Relaxed surfaces of CrNbMo2O10 (Pmc21)

Miller indices refer to the conventional cell with roughly a = 5.6 Å, b = 7.0 Å, c = 12.1 Å. A slab's termination, or an adsorbate's site, needn't be the most stable one. Unless it was free, the lattice is the bulk crystal's, which may come from another functional.

A (110) slab with OH added as an adsorbate (8 Cr, 1 H, 16 Mo, 8 Nb and 81 O atoms, net moment 1 μB), relaxed in r2SCAN+U with the first 30 atoms held:
114
Lattice="12.0808 0 0 0 17.9871 0 0 0 25.0341" pbc="T T F"
O 4.498 8.501 6.009
O 4.498 17.496 6.01
O 1.589 4.07 6.19
O 1.59 13.062 6.185
O 0.006 0.495 6.815
O 0.009 9.491 6.814
Mo 4.271 8.414 7.669
Mo 4.271 17.409 7.67
Mo 1.904 3.964 7.84
Mo 1.904 12.959 7.835
O 3.68 4.291 8.096
O 2.553 8.705 8.052
O 3.679 13.289 8.092
O 2.553 17.701 8.052
O 4.744 6.791 8.213
O 4.746 15.787 8.215
Nb 0.614 0.343 8.396
O 1.496 2.315 8.387
Nb 0.615 9.337 8.395
O 1.499 11.309 8.384
O 5.372 0.676 8.466
O 5.374 9.667 8.464
O 0.833 5.134 8.695
O 0.83 14.128 8.688
Cr 5.287 5.023 8.789
Cr 5.286 14.017 8.789
O 11.992 7.673 8.906
O 11.995 16.666 8.909
O 6.108 3.291 8.985
O 6.106 12.284 8.985
O 11.144 1.51 9.249
O 7.035 5.909 9.198
O 10.483 13.206 9.25
O 6.976 14.914 9.239
O 11.118 10.385 9.298
O 10.559 4.387 9.368
Cr 11.38 15.012 9.387
O 7.628 8.796 9.505
O 7.631 17.815 9.51
Nb 6.592 1.659 9.601
Cr 11.52 6.094 9.603
Nb 6.589 10.649 9.613
O 8.497 2.373 9.801
O 9.641 15.755 9.866
Mo 10.214 2.773 10.016
O 9.713 6.801 9.986
O 8.476 11.291 9.959
Mo 7.966 7.13 10.106
Mo 10.213 11.684 10.057
Mo 7.934 16.139 10.106
O 4.588 14.094 10.55
O 4.684 5.115 10.564
O 1.474 9.622 10.594
O 1.46 0.5 10.697
O 5.91 1.556 11.238
O 12.077 6.043 11.195
O 5.883 10.557 11.235
O 11.871 14.789 11.184
O 10.579 2.726 11.724
O 10.696 11.836 11.737
O 7.467 7.075 11.752
O 7.53 16.094 11.78
Mo 4.133 4.954 12.238
Mo 4.121 13.974 12.248
O 2.385 5.235 12.295
Mo 1.826 9.534 12.293
Mo 1.815 0.432 12.388
O 2.363 14.275 12.437
O 3.538 9.86 12.616
O 3.52 0.797 12.676
O 4.485 3.351 12.85
O 1.433 7.894 12.826
Nb 0.454 14.893 12.828
O 4.518 12.396 12.877
Cr 5.335 1.519 13.022
Cr 5.336 10.524 13.023
O 1.439 16.751 12.969
Nb 0.593 5.901 13.143
O 4.981 15.209 13.133
O 0.792 1.633 13.212
O 4.948 6.174 13.201
O 0.838 10.733 13.17
O 12.013 4.257 13.418
Cr 11.157 2.558 13.507
Cr 11.221 11.622 13.534
O 5.893 8.869 13.568
O 0.048 13.325 13.636
O 5.941 17.868 13.58
O 10.41 0.781 13.741
O 6.874 2.432 13.716
O 11.073 6.936 13.682
O 10.46 9.835 13.685
O 6.9 11.402 13.716
O 11.136 15.909 13.775
O 7.453 5.292 13.972
O 7.428 14.272 13.962
Nb 6.551 7.208 14.13
Nb 6.567 16.194 14.145
O 9.64 3.314 14.331
O 9.656 12.352 14.315
O 8.428 7.89 14.509
Mo 10.171 8.283 14.513
Mo 7.873 3.652 14.571
Mo 7.886 12.639 14.563
O 8.449 16.807 14.609
Mo 10.18 17.233 14.604
O 1.483 6.047 14.807
H 2.058 6.741 15.144
O 5.937 7.08 15.707
O 5.901 16.045 15.697
O 10.728 8.415 16.094
O 7.538 3.572 16.217
O 7.561 12.556 16.211
O 10.734 17.41 16.181

A (110) slab with O added as an adsorbate (8 Cr, 16 Mo, 8 Nb and 81 O atoms, net moment 2 μB), relaxed in r2SCAN+U with the first 30 atoms held:
113
Lattice="12.0808 0 0 0 17.9871 0 0 0 25.0341" pbc="T T F"
O 4.498 8.501 6.009
O 4.498 17.496 6.01
O 1.589 4.07 6.19
O 1.59 13.062 6.185
O 0.006 0.495 6.815
O 0.009 9.491 6.814
Mo 4.271 8.414 7.669
Mo 4.271 17.409 7.67
Mo 1.904 3.964 7.84
Mo 1.904 12.959 7.835
O 3.68 4.291 8.096
O 2.553 8.705 8.052
O 3.679 13.289 8.092
O 2.553 17.701 8.052
O 4.744 6.791 8.213
O 4.746 15.787 8.215
Nb 0.614 0.343 8.396
O 1.496 2.315 8.387
Nb 0.615 9.337 8.395
O 1.499 11.309 8.384
O 5.372 0.676 8.466
O 5.374 9.667 8.464
O 0.833 5.134 8.695
O 0.83 14.128 8.688
Cr 5.287 5.023 8.789
Cr 5.286 14.017 8.789
O 11.992 7.673 8.906
O 11.995 16.666 8.909
O 6.108 3.291 8.985
O 6.106 12.284 8.985
O 7.03 5.906 9.141
O 6.989 14.913 9.194
O 11.14 1.461 9.28
O 11.136 10.374 9.311
O 10.501 13.199 9.295
O 7.666 8.773 9.412
Cr 11.389 15.015 9.407
O 10.644 4.328 9.452
O 7.65 17.823 9.469
Nb 6.61 1.657 9.598
Cr 11.547 6.077 9.592
O 9.795 6.717 9.638
Nb 6.607 10.653 9.593
O 8.508 2.382 9.867
O 9.645 15.751 9.865
Mo 8.049 7.109 9.957
O 8.493 11.269 9.962
Mo 10.242 2.722 10.089
Mo 10.23 11.669 10.083
Mo 7.935 16.141 10.071
O 4.654 5.137 10.552
O 1.479 9.511 10.634
O 4.618 14.105 10.555
O 1.495 0.52 10.674
O 12.017 6.1 11.07
O 5.936 1.55 11.231
O 5.921 10.534 11.218
O 11.895 14.821 11.199
O 7.711 7.043 11.627
O 7.502 16.099 11.735
O 10.631 2.652 11.785
O 10.715 11.796 11.76
Mo 4.181 4.987 12.259
Mo 1.87 9.486 12.333
Mo 4.157 13.969 12.258
Mo 1.87 0.447 12.364
O 2.446 5.319 12.417
O 2.403 14.278 12.449
O 3.579 0.807 12.642
O 3.588 9.83 12.597
O 4.53 3.375 12.847
Nb 0.495 14.913 12.841
O 4.547 12.379 12.863
O 1.497 16.765 12.945
Cr 5.381 1.533 13.025
O 1.497 7.867 12.952
Cr 5.385 10.509 13.013
O 0.879 1.656 13.198
O 5.074 6.183 13.173
O 0.906 10.733 13.165
O 5.025 15.19 13.155
O 0.04 4.269 13.532
O 5.981 8.861 13.529
Cr 11.27 2.621 13.57
Cr 11.283 11.617 13.555
O 0.092 13.331 13.625
O 5.974 17.877 13.581
O 6.93 2.448 13.691
Nb 0.86 5.929 13.658
O 6.945 11.414 13.682
O 10.564 9.833 13.764
O 11.221 15.931 13.828
O 10.559 0.819 13.929
O 7.495 14.284 13.935
O 7.507 5.315 13.982
O 11.238 6.97 13.959
Nb 6.622 16.205 14.131
Nb 6.634 7.219 14.173
O 9.689 3.354 14.319
O 9.705 12.35 14.311
O 8.507 7.887 14.494
Mo 7.933 12.647 14.539
O 8.505 16.841 14.525
Mo 7.929 3.663 14.564
Mo 10.242 8.314 14.649
Mo 10.241 17.234 14.675
O 1.616 5.908 15.174
O 6.024 7.138 15.747
O 5.995 16.055 15.698
O 7.592 3.562 16.208
O 7.589 12.567 16.182
O 10.64 8.537 16.265
O 10.687 17.297 16.293

A (110) slab with O2H added as an adsorbate (8 Cr, 1 H, 16 Mo, 8 Nb and 82 O atoms, net moment 1 μB), relaxed in r2SCAN+U with the first 30 atoms held:
115
Lattice="12.0808 0 0 0 17.9871 0 0 0 25.0341" pbc="T T F"
O 4.498 8.501 6.009
O 4.498 17.496 6.01
O 1.589 4.07 6.19
O 1.59 13.062 6.185
O 0.006 0.495 6.815
O 0.009 9.491 6.814
Mo 4.271 8.414 7.669
Mo 4.271 17.409 7.67
Mo 1.904 3.964 7.84
Mo 1.904 12.959 7.835
O 3.68 4.291 8.096
O 2.553 8.705 8.052
O 3.679 13.289 8.092
O 2.553 17.701 8.052
O 4.744 6.791 8.213
O 4.746 15.787 8.215
Nb 0.614 0.343 8.396
O 1.496 2.315 8.387
Nb 0.615 9.337 8.395
O 1.499 11.309 8.384
O 5.372 0.676 8.466
O 5.374 9.667 8.464
O 0.833 5.134 8.695
O 0.83 14.128 8.688
Cr 5.287 5.023 8.789
Cr 5.286 14.017 8.789
O 11.992 7.673 8.906
O 11.995 16.666 8.909
O 6.108 3.291 8.985
O 6.106 12.284 8.985
O 6.983 14.894 9.24
O 6.963 5.91 9.342
O 11.137 10.395 9.347
O 11.143 1.401 9.351
O 10.507 13.204 9.373
Cr 11.394 15.02 9.416
O 10.552 4.214 9.52
Cr 11.44 6.036 9.514
O 7.603 8.787 9.533
O 7.597 17.791 9.518
Nb 6.579 1.662 9.623
Nb 6.58 10.652 9.615
O 9.654 6.764 9.911
O 9.643 15.761 9.875
O 8.473 2.287 9.98
O 8.47 11.274 9.951
Mo 10.207 11.659 10.121
Mo 7.93 16.126 10.11
Mo 10.217 2.638 10.178
Mo 7.949 7.141 10.163
O 4.544 4.936 10.513
O 4.592 14.087 10.559
O 1.508 0.512 10.747
O 1.538 9.618 10.675
O 5.849 1.577 11.24
O 5.868 10.562 11.24
O 11.905 14.854 11.218
O 11.936 5.933 11.331
O 10.636 11.737 11.825
O 7.521 16.076 11.786
O 10.643 2.625 11.884
O 7.585 7.141 11.859
Mo 4.142 4.96 12.222
Mo 4.143 13.977 12.262
Mo 1.862 0.442 12.435
O 2.39 5.296 12.35
Mo 1.86 9.517 12.369
O 2.388 14.276 12.477
O 3.563 0.828 12.732
O 3.57 9.846 12.724
O 4.55 3.416 12.942
O 5.107 6.274 12.868
O 1.454 7.86 12.884
O 4.538 12.396 12.894
Nb 0.481 14.905 12.864
Cr 5.372 1.548 13.047
Nb 0.553 5.922 12.982
Cr 5.371 10.55 13.036
O 1.488 16.756 13.01
O 5.021 15.206 13.139
O 0.844 10.702 13.231
O 0.866 1.652 13.276
O 6.016 8.891 13.541
O 0.072 4.294 13.628
Cr 11.23 11.599 13.605
O 0.044 13.31 13.615
O 5.975 17.886 13.578
O 6.969 2.424 13.674
Cr 11.266 2.599 13.658
O 6.934 11.433 13.71
O 7.484 5.288 13.936
O 10.482 9.794 13.884
O 11.199 15.925 13.854
O 11.246 6.944 13.991
Nb 6.6 7.204 14.036
O 7.492 14.29 13.977
O 10.561 0.825 14.051
Nb 6.613 16.215 14.127
O 9.698 3.373 14.402
O 9.684 12.345 14.406
Mo 7.919 3.659 14.561
Mo 7.91 12.657 14.592
O 8.492 16.846 14.566
O 8.444 7.801 14.658
Mo 10.192 8.251 14.72
Mo 10.23 17.21 14.734
O 3.284 5.714 14.91
O 2.133 6.361 14.917
H 3.985 6.277 15.386
O 5.615 6.897 15.435
O 5.963 16.062 15.687
O 7.51 3.588 16.194
O 7.527 12.576 16.229
O 10.639 8.445 16.326
O 10.665 17.209 16.357

A (110) slab with O2H added as an adsorbate (8 Cr, 1 H, 16 Mo, 8 Nb and 82 O atoms, net moment 1 μB), relaxed in r2SCAN+U with the first 30 atoms held:
115
Lattice="12.0808 0 0 0 17.9871 0 0 0 25.0341" pbc="T T F"
O 4.498 8.501 6.009
O 4.498 17.496 6.01
O 1.589 4.07 6.19
O 1.59 13.062 6.185
O 0.006 0.495 6.815
O 0.009 9.491 6.814
Mo 4.271 8.414 7.669
Mo 4.271 17.409 7.67
Mo 1.904 3.964 7.84
Mo 1.904 12.959 7.835
O 3.68 4.291 8.096
O 2.553 8.705 8.052
O 3.679 13.289 8.092
O 2.553 17.701 8.052
O 4.744 6.791 8.213
O 4.746 15.787 8.215
Nb 0.614 0.343 8.396
O 1.496 2.315 8.387
Nb 0.615 9.337 8.395
O 1.499 11.309 8.384
O 5.372 0.676 8.466
O 5.374 9.667 8.464
O 0.833 5.134 8.695
O 0.83 14.128 8.688
Cr 5.287 5.023 8.789
Cr 5.286 14.017 8.789
O 11.992 7.673 8.906
O 11.995 16.666 8.909
O 6.108 3.291 8.985
O 6.106 12.284 8.985
O 7.015 5.919 9.237
O 6.979 14.911 9.232
O 11.148 1.505 9.258
O 11.119 10.373 9.306
O 10.508 13.198 9.318
O 10.566 4.383 9.364
O 7.65 8.811 9.427
Cr 11.389 15.015 9.404
O 7.634 17.812 9.505
Nb 6.594 1.661 9.598
Cr 11.519 6.09 9.593
Nb 6.597 10.65 9.602
O 8.5 2.372 9.79
O 9.714 6.808 9.901
O 9.644 15.752 9.868
Mo 10.216 2.77 10.017
O 8.481 11.292 9.969
Mo 7.983 7.163 10.069
Mo 10.221 11.662 10.09
Mo 7.935 16.137 10.101
O 4.637 4.987 10.543
O 4.586 14.103 10.549
O 1.522 9.689 10.574
O 1.481 0.497 10.685
O 5.921 1.566 11.238
O 11.971 6.064 11.228
O 5.907 10.538 11.23
O 11.891 14.825 11.201
O 10.568 2.725 11.727
O 7.56 7.179 11.738
O 10.69 11.759 11.779
O 7.525 16.093 11.774
O 2.363 5.291 12.114
Mo 4.129 4.987 12.237
Mo 1.861 9.561 12.274
Mo 4.13 13.971 12.251
Mo 1.84 0.445 12.375
O 2.378 14.291 12.463
O 3.583 9.82 12.628
O 3.541 0.831 12.663
O 1.398 7.923 12.735
Nb 0.467 14.909 12.848
O 4.541 3.405 12.879
O 5.091 6.31 12.893
O 4.506 12.377 12.853
Cr 5.355 1.547 13.025
Cr 5.368 10.533 13.02
O 1.463 16.769 12.973
Nb 0.675 5.911 13.081
O 5.021 15.177 13.145
O 0.822 1.655 13.187
O 0.892 10.763 13.169
O 12.064 4.27 13.366
Cr 11.197 2.586 13.498
O 6.007 8.907 13.578
Cr 11.259 11.602 13.569
O 0.046 13.327 13.624
O 5.94 17.875 13.567
O 6.927 2.407 13.709
O 6.911 11.458 13.694
O 10.468 0.805 13.777
O 7.513 5.271 13.796
O 10.566 9.78 13.81
O 11.168 15.924 13.817
O 11.344 6.921 14.036
Nb 6.63 7.199 14
O 7.504 14.304 13.978
Nb 6.591 16.214 14.134
O 9.688 3.337 14.339
O 9.682 12.316 14.343
Mo 7.912 3.676 14.51
O 8.526 7.787 14.51
O 3.206 5.278 14.574
O 1.945 5.937 14.584
Mo 7.918 12.658 14.569
O 8.467 16.857 14.58
Mo 10.203 17.258 14.626
Mo 10.251 8.254 14.672
H 3.772 5.907 15.067
O 5.833 6.87 15.479
O 5.936 16.063 15.691
O 7.535 3.708 16.149
O 7.565 12.566 16.212
O 10.715 17.421 16.218
O 10.603 8.49 16.296

A (110) slab with O2H added as an adsorbate (8 Cr, 1 H, 16 Mo, 8 Nb and 82 O atoms, net moment 1 μB), relaxed in r2SCAN+U with the first 30 atoms held:
115
Lattice="12.0808 0 0 0 17.9871 0 0 0 25.0341" pbc="T T F"
O 4.498 8.501 6.009
O 4.498 17.496 6.01
O 1.589 4.07 6.19
O 1.59 13.062 6.185
O 0.006 0.495 6.815
O 0.009 9.491 6.814
Mo 4.271 8.414 7.669
Mo 4.271 17.409 7.67
Mo 1.904 3.964 7.84
Mo 1.904 12.959 7.835
O 3.68 4.291 8.096
O 2.553 8.705 8.052
O 3.679 13.289 8.092
O 2.553 17.701 8.052
O 4.744 6.791 8.213
O 4.746 15.787 8.215
Nb 0.614 0.343 8.396
O 1.496 2.315 8.387
Nb 0.615 9.337 8.395
O 1.499 11.309 8.384
O 5.372 0.676 8.466
O 5.374 9.667 8.464
O 0.833 5.134 8.695
O 0.83 14.128 8.688
Cr 5.287 5.023 8.789
Cr 5.286 14.017 8.789
O 11.992 7.673 8.906
O 11.995 16.666 8.909
O 6.108 3.291 8.985
O 6.106 12.284 8.985
O 6.983 14.893 9.239
O 11.141 1.402 9.35
O 11.137 10.395 9.347
O 6.957 5.913 9.356
O 10.506 13.204 9.373
Cr 11.394 15.02 9.416
O 10.547 4.215 9.505
Cr 11.439 6.034 9.508
O 7.608 8.79 9.515
O 7.596 17.791 9.518
Nb 6.579 1.663 9.624
Nb 6.58 10.653 9.614
O 9.653 6.766 9.895
O 9.643 15.761 9.875
O 8.473 2.287 9.984
O 8.47 11.274 9.954
Mo 10.208 11.659 10.121
Mo 7.93 16.126 10.11
Mo 10.217 2.642 10.174
Mo 7.953 7.15 10.157
O 4.539 4.905 10.509
O 4.591 14.091 10.558
O 1.507 0.515 10.746
O 1.541 9.62 10.675
O 5.848 1.579 11.24
O 5.87 10.558 11.239
O 11.905 14.856 11.217
O 11.923 5.934 11.328
O 10.638 11.737 11.825
O 7.52 16.076 11.785
O 10.652 2.642 11.877
O 7.607 7.171 11.857
Mo 4.142 4.971 12.217
O 2.384 5.305 12.3
Mo 4.142 13.98 12.261
Mo 1.863 0.446 12.434
Mo 1.862 9.519 12.37
O 2.388 14.28 12.478
O 3.563 0.835 12.731
O 3.572 9.849 12.727
O 5.129 6.304 12.797
O 4.554 3.432 12.949
O 1.455 7.863 12.886
O 4.535 12.398 12.89
Nb 0.479 14.908 12.865
Cr 5.371 1.556 13.047
Nb 0.562 5.922 12.97
Cr 5.372 10.557 13.035
O 1.489 16.759 13.009
O 5.022 15.206 13.139
O 0.844 10.704 13.23
O 0.866 1.654 13.276
O 6.027 8.9 13.538
O 0.084 4.297 13.626
Cr 11.23 11.599 13.606
O 0.042 13.313 13.615
O 5.973 17.891 13.574
O 6.973 2.423 13.67
Cr 11.269 2.607 13.653
O 6.932 11.443 13.707
O 7.493 5.29 13.891
O 10.481 9.791 13.882
O 11.197 15.93 13.851
O 10.556 0.832 14.031
O 11.253 6.944 13.99
Nb 6.609 7.206 13.999
O 7.495 14.297 13.98
Nb 6.612 16.223 14.125
O 9.703 3.381 14.396
O 9.683 12.345 14.405
Mo 7.922 3.67 14.543
Mo 7.91 12.663 14.592
O 8.492 16.854 14.563
O 8.442 7.791 14.654
Mo 10.192 8.246 14.715
Mo 10.229 17.221 14.725
O 3.368 5.693 14.783
O 2.208 6.31 14.871
H 4.11 6.253 15.249
O 5.582 6.855 15.369
O 5.962 16.071 15.686
O 7.507 3.625 16.175
O 7.526 12.58 16.229
O 10.636 8.44 16.321
O 10.669 17.232 16.347

A (110) slab (8 Cr, 16 Mo, 8 Nb and 80 O atoms), relaxed in r2SCAN+U with the first 30 atoms held:
112
Lattice="12.0808 0 0 0 17.9871 0 0 0 25.0341" pbc="T T F"
O 4.498 8.501 6.009
O 4.498 17.496 6.01
O 1.589 4.07 6.19
O 1.59 13.062 6.185
O 0.006 0.495 6.815
O 0.009 9.491 6.814
Mo 4.271 8.414 7.669
Mo 4.271 17.409 7.67
Mo 1.904 3.964 7.84
Mo 1.904 12.959 7.835
O 3.68 4.291 8.096
O 2.553 8.705 8.052
O 3.679 13.289 8.092
O 2.553 17.701 8.052
O 4.744 6.791 8.213
O 4.746 15.787 8.215
Nb 0.614 0.343 8.396
O 1.496 2.315 8.387
Nb 0.615 9.337 8.395
O 1.499 11.309 8.384
O 5.372 0.676 8.466
O 5.374 9.667 8.464
O 0.833 5.134 8.695
O 0.83 14.128 8.688
Cr 5.287 5.023 8.789
Cr 5.286 14.017 8.789
O 11.992 7.673 8.906
O 11.995 16.666 8.909
O 6.108 3.291 8.985
O 6.106 12.284 8.985
O 6.984 5.905 9.232
O 6.985 14.897 9.233
O 11.137 1.401 9.343
O 10.495 4.211 9.333
O 11.137 10.396 9.341
O 10.495 13.205 9.336
Cr 11.391 6.024 9.41
Cr 11.391 15.017 9.408
O 7.608 8.802 9.492
O 7.606 17.795 9.494
Nb 6.584 1.658 9.618
Nb 6.583 10.651 9.617
O 9.645 6.768 9.874
O 9.645 15.761 9.873
O 8.476 2.284 9.991
O 8.475 11.279 9.99
Mo 10.216 2.677 10.112
Mo 7.932 7.139 10.099
Mo 10.215 11.67 10.112
Mo 7.932 16.131 10.099
O 4.605 5.092 10.562
O 4.606 14.088 10.561
O 1.52 0.515 10.726
O 1.518 9.51 10.725
O 5.86 1.557 11.235
O 11.906 5.84 11.209
O 5.863 10.549 11.236
O 11.908 14.834 11.207
O 10.7 2.793 11.799
O 7.52 7.101 11.773
O 10.7 11.781 11.798
O 7.52 16.091 11.774
Mo 4.154 4.976 12.264
Mo 4.154 13.97 12.263
Mo 1.868 0.453 12.415
Mo 1.868 9.447 12.414
O 2.404 5.312 12.467
O 2.404 14.306 12.466
O 3.574 0.805 12.717
O 3.575 9.798 12.715
O 4.522 3.386 12.887
Nb 0.493 5.92 12.852
O 4.52 12.378 12.884
Nb 0.492 14.915 12.85
Cr 5.378 1.533 13.04
O 1.472 7.784 13
Cr 5.378 10.527 13.04
O 1.471 16.777 13.001
O 5.046 6.19 13.149
O 0.887 1.688 13.241
O 0.888 10.681 13.242
O 5.046 15.182 13.15
Cr 11.274 2.625 13.583
O 0.089 4.331 13.63
O 5.984 8.889 13.588
Cr 11.275 11.619 13.583
O 0.089 13.325 13.628
O 5.982 17.881 13.585
O 6.952 2.445 13.669
O 6.95 11.442 13.67
O 10.535 0.83 13.801
O 11.193 6.933 13.825
O 10.535 9.825 13.809
O 11.189 15.924 13.823
O 7.525 5.301 13.961
O 7.527 14.297 13.964
Nb 6.632 7.215 14.127
Nb 6.632 16.208 14.128
O 9.712 3.351 14.366
O 9.712 12.346 14.364
Mo 7.936 3.657 14.557
O 8.507 7.876 14.555
Mo 10.243 8.277 14.631
Mo 7.937 12.652 14.558
O 8.504 16.874 14.555
Mo 10.241 17.272 14.627
O 5.993 7.055 15.69
O 5.993 16.051 15.691
O 7.557 3.565 16.194
O 10.733 8.416 16.232
O 7.56 12.558 16.195
O 10.734 17.413 16.227
